Relaxed point defects in CuHg2BSe4 (I-4)

Each is one defect in a periodic cell, named by the atoms that it adds and removes. Nearby atoms may have rearranged, and its site needn't be the most stable one. Unless it was free, the lattice is the bulk crystal's, which may come from another functional.

Ag in place of one Hg atom (AgB6Cu6Hg11Se24, charge -1), relaxed in r2SCAN:
48
Lattice="2.8876 -8.6629 -5.3832 2.8876 8.6629 -5.3832 8.6629 -2.8876 5.3832" pbc="T T T"
Cu 5.771 -0.017 -10.734
Se 7.412 -1.075 -9.338
Hg 5.777 -2.851 -8.097
Se 7.607 1.318 -6.906
Se 3.922 4.475 -6.87
Se 3.93 -1.292 -6.822
Se 9.733 -1.28 -6.808
Hg 5.82 0.039 -5.475
Cu 2.904 -2.922 -5.366
Cu 8.651 -2.92 -5.395
Cu 2.904 2.872 -5.396
Cu 8.644 2.853 -5.4
Hg 5.736 5.709 -5.443
Hg 5.721 -5.733 -5.325
Hg 11.616 -0.057 -5.314
Se 7.077 -7.611 -3.953
Se 7.069 -1.812 -3.956
Se 4.499 1.814 -3.955
Se 10.27 1.839 -3.961
Se 10.255 -3.962 -3.949
Se 4.469 -3.937 -3.885
Se 12.88 -1.843 -3.872
Se 7.068 3.943 -3.936
Hg 8.656 0.014 -2.766
B 5.795 -8.653 -2.67
Hg 8.642 -5.764 -2.735
Ag 2.869 -5.747 -2.697
B 5.783 -2.86 -2.695
B 11.554 -2.885 -2.692
Hg 2.884 0.014 -2.71
B 5.776 2.897 -2.688
B 11.546 2.901 -2.667
Hg 8.637 5.797 -2.658
Se 10.484 -7.369 -1.455
Se 4.712 -1.59 -1.45
Se 10.486 -1.593 -1.464
Se 6.829 1.599 -1.456
Se 4.697 4.165 -1.457
Se 10.479 4.204 -1.453
Se 6.823 -4.163 -1.446
Se 1.053 1.598 -1.44
Hg 8.671 -2.897 -0.014
Cu 5.79 -0.027 -0.002
Hg 8.673 2.867 -0.005
Se 7.387 -1.063 1.444
Se 9.955 -4.717 1.451
Se 9.972 1.051 1.455
B 8.668 0.012 2.71

Ag in place of one Hg atom (AgB6Cu6Hg11Se24, charge +1), relaxed in r2SCAN:
48
Lattice="2.8876 -8.6629 -5.3832 2.8876 8.6629 -5.3832 8.6629 -2.8876 5.3832" pbc="T T T"
Cu 5.744 0.005 -10.708
Se 7.403 -1.072 -9.344
Hg 5.787 -2.859 -8.087
Se 7.596 1.325 -6.898
Se 3.939 4.463 -6.883
Se 3.95 -1.301 -6.794
Se 9.711 -1.258 -6.793
Cu 8.681 -2.902 -5.361
Hg 5.824 0.025 -5.419
Cu 2.909 2.879 -5.395
Cu 8.647 2.855 -5.399
Hg 5.742 -5.714 -5.341
Cu 2.917 -2.928 -5.34
Hg 11.622 -0.06 -5.337
Se 10.28 1.83 -3.964
Se 7.079 -7.594 -3.937
Se 10.282 -3.953 -3.935
Se 7.078 -1.823 -3.927
Se 4.507 1.835 -3.945
Se 7.08 3.959 -3.919
Se 4.47 -3.946 -3.845
Se 12.886 -1.821 -3.819
B 5.783 -8.641 -2.696
Hg 8.651 -5.753 -2.706
Ag 2.905 -5.749 -2.663
B 11.548 -2.88 -2.661
B 5.775 -2.84 -2.667
Hg 8.666 0.034 -2.709
Hg 2.887 0.059 -2.665
B 5.787 2.912 -2.68
Hg 8.633 5.816 -2.675
Se 10.489 -7.358 -1.445
Se 6.831 -4.158 -1.431
Se 4.718 -1.561 -1.426
Se 10.477 -1.596 -1.434
Se 1.051 1.618 -1.412
Se 6.834 1.605 -1.438
Se 4.717 4.187 -1.44
Se 10.487 4.209 -1.445
Hg 2.866 -2.938 -0.066
Hg 8.675 -2.918 0.02
Cu 5.807 -0.009 0.042
Hg 8.685 2.877 -0.014
Se 9.979 -4.71 1.485
Se 7.393 -1.066 1.464
Se 9.977 1.061 1.461
B 8.66 -5.755 2.707
B 8.677 0.024 2.711

Ag in place of one Hg atom (AgB6Cu6Hg11Se24, charge -3), loosely relaxed in r2SCAN:
48
Lattice="2.8876 -8.6629 -5.3832 2.8876 8.6629 -5.3832 8.6629 -2.8876 5.3832" pbc="T T T"
Se 7.411 -1.035 -9.302
Hg 5.702 -2.78 -8
Hg 5.829 2.844 -8.018
Se 9.707 -1.253 -6.803
Se 3.922 -1.196 -6.751
Se 7.632 1.244 -6.785
Se 3.939 4.503 -6.816
Hg 5.775 -5.772 -5.386
Cu 2.924 -2.9 -5.381
Cu 8.666 -2.914 -5.351
Ag 5.818 -0.013 -5.363
Hg 11.568 -0.009 -5.36
Cu 8.672 2.855 -5.366
Cu 2.91 8.642 -5.368
Cu 2.908 2.87 -5.343
Se 7.017 -1.867 -3.957
Se 4.576 1.851 -3.978
Se 7.075 -7.615 -3.941
Se 4.514 -3.94 -3.912
Se 10.299 -3.929 -3.942
Se 12.841 -1.852 -3.922
Se 10.287 1.839 -3.913
Se 7.045 3.931 -3.94
Hg 8.575 -0.017 -2.776
Hg 2.948 0.06 -2.802
B 5.796 -8.62 -2.659
Hg 8.657 -5.741 -2.704
B 5.811 -2.884 -2.659
B 11.559 -2.882 -2.655
B 5.75 2.921 -2.673
B 11.569 2.899 -2.658
Se 10.503 -1.572 -1.461
Se 4.707 4.211 -1.455
Se 10.51 -7.373 -1.437
Se 6.825 -4.159 -1.4
Se 4.743 -1.603 -1.449
Se 1.048 1.613 -1.444
Se 6.803 1.651 -1.432
Se 10.515 4.168 -1.437
Hg 2.891 -2.867 -0.004
Hg 8.704 -2.876 -0.005
Cu 5.798 -0.019 0.001
Hg 8.676 2.865 0.013
Se 7.416 -1.032 1.447
Se 9.957 -4.739 1.458
Se 9.967 1.06 1.479
Hg 5.752 -2.872 2.678
B 8.68 0.02 2.719

Ag in place of one Hg atom (AgB6Cu6Hg11Se24, charge -2, atomic moments summing to 0.6 μB), loosely relaxed in r2SCAN:
48
Lattice="2.8876 -8.6629 -5.3832 2.8876 8.6629 -5.3832 8.6629 -2.8876 5.3832" pbc="T T T"
Se 7.391 -1.046 -9.33
Hg 5.7 -2.792 -8.022
Hg 5.824 2.831 -8.024
Se 9.704 -1.278 -6.831
Se 3.919 -1.231 -6.778
Se 7.616 1.238 -6.808
Se 3.935 4.479 -6.837
Hg 5.755 -5.777 -5.403
Cu 2.893 -2.917 -5.395
Cu 8.637 -2.921 -5.385
Ag 5.796 -0.024 -5.398
Hg 11.555 -0.03 -5.38
Cu 2.894 2.854 -5.371
Cu 8.653 2.852 -5.387
Se 7.07 -7.609 -3.959
Se 10.27 -3.94 -3.965
Se 7.013 -1.861 -3.977
Se 4.551 1.825 -4.001
Se 4.489 -3.955 -3.929
Se 12.84 -1.857 -3.933
Se 10.268 1.822 -3.941
Se 7.045 3.931 -3.948
Hg 8.571 -0.031 -2.8
Hg 2.941 0.054 -2.805
B 5.787 -8.631 -2.686
Hg 8.65 -5.752 -2.726
B 5.799 -2.891 -2.683
B 11.549 -2.902 -2.676
B 5.737 2.902 -2.694
B 11.558 2.884 -2.68
Se 10.488 -7.384 -1.461
Se 4.723 -1.613 -1.466
Se 10.489 -1.585 -1.484
Se 1.04 1.592 -1.462
Se 6.795 1.624 -1.453
Se 4.683 4.199 -1.48
Se 10.492 4.155 -1.458
Se 6.82 -4.179 -1.43
Hg 2.878 -2.886 -0.018
Hg 8.688 -2.894 -0.027
Cu 5.774 -0.029 -0.015
Hg 8.654 2.849 -0.001
Cu 11.547 5.741 -0.007
Se 9.956 -4.735 1.449
Se 7.388 -1.055 1.428
Se 9.962 1.047 1.456
Hg 5.751 -2.882 2.662
B 8.667 0.005 2.697

Ag in place of one Hg atom (AgB6Cu6Hg11Se24, atomic moments summing to 0.8 μB), relaxed in r2SCAN:
48
Lattice="2.8876 -8.6629 -5.3832 2.8876 8.6629 -5.3832 8.6629 -2.8876 5.3832" pbc="T T T"
Hg 5.79 -2.859 -8.124
Se 7.606 1.325 -6.914
Se 3.94 4.458 -6.905
Se 3.95 -1.294 -6.831
Se 9.715 -1.259 -6.817
Hg 5.821 0.035 -5.451
Hg 5.752 5.706 -5.463
Cu 2.909 -2.915 -5.378
Cu 8.666 -2.909 -5.399
Cu 14.406 -2.889 -5.353
Cu 2.903 2.88 -5.41
Cu 8.652 2.855 -5.409
Hg 5.737 -5.721 -5.348
Hg 11.617 -0.055 -5.347
Se 7.081 -7.604 -3.969
Se 10.27 -3.953 -3.963
Se 7.076 -1.818 -3.96
Se 4.504 1.827 -3.965
Se 10.283 1.832 -3.971
Se 4.521 7.592 -3.984
Se 4.469 -3.932 -3.884
Se 12.877 -1.828 -3.859
Se 7.075 3.95 -3.936
B 5.786 -8.643 -2.709
Ag 2.905 -5.758 -2.705
Hg 8.648 -5.759 -2.748
B 11.543 -2.879 -2.69
B 5.779 -2.844 -2.693
Hg 2.888 0.043 -2.692
Hg 8.664 0.025 -2.749
B 5.785 2.899 -2.693
Se 10.486 -7.362 -1.468
Se 6.83 -4.159 -1.456
Se 4.717 -1.572 -1.454
Se 10.479 -1.593 -1.46
Se 6.839 1.597 -1.463
Se 4.709 4.177 -1.469
Se 10.479 4.206 -1.461
Se 1.052 1.611 -1.435
Hg 8.679 -2.913 -0.005
Cu 5.806 -0.024 0.002
Hg 8.682 2.865 -0.02
Se 7.395 -1.07 1.438
Se 9.971 1.055 1.445
Se 9.975 -4.714 1.467
B 8.66 -5.755 2.707
Hg 5.749 -2.855 2.694
B 8.673 0.014 2.699

Ag in place of one Hg atom (AgB6Cu6Hg11Se24, charge +1), relaxed in HSE06:
48
Lattice="2.8876 -8.6629 -5.3832 2.8876 8.6629 -5.3832 8.6629 -2.8876 5.3832" pbc="T T T"
Se 7.411 -1.083 -9.337
Hg 5.8 -2.88 -8.113
Se 7.576 1.298 -6.92
Se 3.97 4.472 -6.92
Se 3.979 -1.286 -6.815
Se 9.717 -1.221 -6.807
Cu 2.922 -2.911 -5.354
Cu 8.68 -2.873 -5.366
Hg 5.805 0.029 -5.39
Cu 2.907 2.888 -5.406
Cu 8.652 2.857 -5.414
Hg 5.745 -5.707 -5.333
Cu 14.402 -2.873 -5.343
Hg 11.614 -0.043 -5.331
Se 7.058 -7.576 -3.944
Se 10.293 -3.955 -3.915
Se 7.053 -1.806 -3.914
Se 4.527 1.834 -3.929
Se 10.302 1.821 -3.94
Se 7.053 3.972 -3.913
Se 4.482 -3.954 -3.819
Se 12.861 -1.81 -3.8
B 5.778 -8.643 -2.72
Ag 2.915 -5.769 -2.671
Hg 8.654 -5.775 -2.715
B 5.77 -2.842 -2.653
Hg 8.674 0.027 -2.694
Hg 2.89 0.055 -2.659
B 5.791 2.907 -2.665
B 11.534 -2.88 -2.65
Se 10.476 -7.378 -1.452
Se 6.859 1.615 -1.454
Se 10.467 4.181 -1.459
Se 6.86 -4.144 -1.45
Se 4.705 -1.581 -1.431
Se 10.453 -1.619 -1.436
Se 1.075 1.641 -1.421
Se 4.706 4.172 -1.444
Hg 2.869 -2.928 -0.057
Cu 5.811 -0.005 0.037
Hg 8.674 2.879 0
Hg 8.676 -2.928 0.052
Se 9.976 -4.698 1.504
Se 7.406 -1.083 1.487
Se 9.947 1.071 1.464
B 8.666 -5.754 2.713
Hg 5.746 -2.858 2.673
B 8.677 0.014 2.718

Ag in place of one Hg atom (AgB6Cu6Hg11Se24, atomic moments summing to 0.8 μB), loosely relaxed in HSE06:
48
Lattice="2.8876 -8.6629 -5.3832 2.8876 8.6629 -5.3832 8.6629 -2.8876 5.3832" pbc="T T T"
Se 7.424 -1.078 -9.339
Hg 5.799 -2.866 -8.125
Se 7.587 1.303 -6.941
Se 3.947 4.478 -6.922
Se 3.97 -1.291 -6.842
Se 9.74 -1.249 -6.824
Hg 5.806 0.035 -5.451
Hg 5.736 -5.721 -5.354
Cu 2.915 -2.913 -5.372
Cu 8.666 -2.897 -5.389
Cu 14.415 -2.884 -5.353
Hg 11.614 -0.041 -5.354
Cu 2.904 2.884 -5.413
Se 7.062 -7.575 -3.961
Se 10.293 1.82 -3.959
Se 4.491 -3.95 -3.861
Se 10.277 -3.971 -3.933
Se 7.059 -1.792 -3.947
Se 4.523 1.816 -3.948
Se 7.056 3.963 -3.942
Se 12.862 -1.819 -3.84
B 5.802 -8.65 -2.71
Ag 2.904 -5.759 -2.704
Hg 8.649 -5.772 -2.744
B 11.543 -2.891 -2.684
B 5.781 -2.844 -2.692
Hg 2.894 0.039 -2.692
Hg 8.671 0.018 -2.744
B 5.785 2.901 -2.693
Se 10.463 -7.384 -1.474
Se 6.857 -4.15 -1.482
Se 4.696 -1.597 -1.457
Se 10.454 -1.618 -1.477
Se 6.854 1.612 -1.475
Se 4.69 4.154 -1.467
Se 10.461 4.174 -1.468
Se 1.077 1.63 -1.445
Hg 2.863 -2.941 -0.085
Cu 5.768 -5.801 -0.04
Hg 8.67 -2.909 -0.003
Cu 5.802 -0.012 0.009
Hg 8.668 2.87 -0.021
Se 9.955 1.071 1.447
Se 9.963 -4.692 1.465
Se 7.402 -1.074 1.467
B 8.662 -5.752 2.69
Hg 5.752 -2.861 2.678
B 8.677 0.015 2.703

Ag in place of one Hg atom (AgB6Cu6Hg11Se24, charge -1), loosely relaxed in HSE06:
48
Lattice="2.8876 -8.6629 -5.3832 2.8876 8.6629 -5.3832 8.6629 -2.8876 5.3832" pbc="T T T"
Cu 5.774 -0.007 -10.736
Se 7.43 -1.085 -9.318
Hg 5.783 -2.859 -8.097
Se 7.612 1.296 -6.906
Se 3.922 4.49 -6.881
Se 3.951 -1.284 -6.839
Se 9.771 -1.27 -6.818
Hg 5.816 0.041 -5.481
Hg 5.743 5.714 -5.453
Cu 2.901 -2.912 -5.36
Cu 8.654 -2.904 -5.387
Cu 2.893 2.88 -5.389
Cu 8.654 2.87 -5.394
Hg 5.716 -5.73 -5.327
Hg 11.615 -0.049 -5.321
Se 7.057 -7.593 -3.938
Se 10.26 -3.992 -3.926
Se 4.492 -3.945 -3.877
Se 7.059 -1.781 -3.941
Se 12.85 -1.835 -3.875
Se 4.51 1.798 -3.937
Se 10.289 1.818 -3.945
Se 7.049 3.959 -3.928
Hg 8.668 0.009 -2.772
B 5.804 -8.665 -2.666
Ag 2.873 -5.754 -2.696
Hg 8.641 -5.777 -2.732
B 5.786 -2.857 -2.704
B 11.55 -2.899 -2.7
Hg 2.892 0.007 -2.709
B 5.774 2.893 -2.689
B 11.532 2.906 -2.665
Hg 8.639 5.791 -2.667
Se 10.458 -7.391 -1.458
Se 6.846 -4.15 -1.471
Se 4.698 -1.61 -1.459
Se 10.466 -1.616 -1.486
Se 1.083 1.617 -1.454
Se 6.856 1.612 -1.473
Se 4.676 4.144 -1.463
Se 10.44 4.187 -1.46
Hg 8.663 -2.89 -0.023
Cu 5.792 -0.011 0.005
Hg 8.667 2.868 -0.008
Se 9.932 -4.7 1.466
Se 7.402 -1.078 1.463
Se 9.949 1.074 1.47
B 8.665 0.01 2.711
